Relaxed crystal structures

PbCdI4 (C2/m), relaxed in r2SCAN+rVV10:
{"group": "C2/m", "cell": {"a": 15.826, "b": 4.38, "c": 7.738, "beta": 118.33}, "sites": [["Pb", "2a", 0, 0, 0], ["Cd", "2d", 0, 0.5, 0.5], ["I", "4i", 0.1259, 0, 0.7734], ["I", "4i", 0.3698, 0, 0.6823]]}

PbCdI3 (P-31m), relaxed in r2SCAN+rVV10:
{"group": "P-31m", "cell": {"a": 7.772, "c": 7.766}, "sites": [["Cd", "2e", 0, 0, 0.1674], ["Pb", "2c", "1/3", "2/3", 0], ["I", "6k", 0.3662, 0, 0.2763]]}

CdI (I4/mmm), relaxed in r2SCAN+rVV10:
{"group": "I4/mmm", "cell": {"a": 4.004, "c": 16.925}, "sites": [["Cd", "4e", 0, 0, 0.0787], ["I", "4e", 0, 0, 0.343]]}

PbI2 (R-3m), relaxed in r2SCAN+rVV10:
{"group": "R-3m", "cell": {"a": 4.561, "c": 21.282}, "sites": [["Pb", "3a", 0, 0, 0], ["I", "6c", 0, 0, 0.245]]}

Cd2I3 (P-3m1), relaxed in r2SCAN+rVV10:
{"group": "P-3m1", "cell": {"a": 4.251, "c": 23.215}, "sites": [["Cd", "2c", 0, 0, 0.0572], ["Cd", "2c", 0, 0, 0.3516], ["I", "2d", "1/3", "2/3", 0.1287], ["I", "2d", "1/3", "2/3", 0.7224], ["I", "2d", "1/3", "2/3", 0.4256]]}

PbCdI3 (P-3m1), relaxed in r2SCAN+rVV10:
{"group": "P-3m1", "cell": {"a": 4.447, "c": 23.558}, "sites": [["Cd", "2c", 0, 0, 0.0565], ["Pb", "2c", 0, 0, 0.3469], ["I", "2d", "1/3", "2/3", 0.1221], ["I", "2d", "1/3", "2/3", 0.7356], ["I", "2d", "1/3", "2/3", 0.4294]]}

Cd3I2 (P-3m1), relaxed in r2SCAN+rVV10:
{"group": "P-3m1", "cell": {"a": 4.187, "c": 12.297}, "sites": [["Cd", "1a", 0, 0, 0], ["Cd", "2c", 0, 0, 0.2199], ["I", "2d", "1/3", "2/3", 0.3585]]}
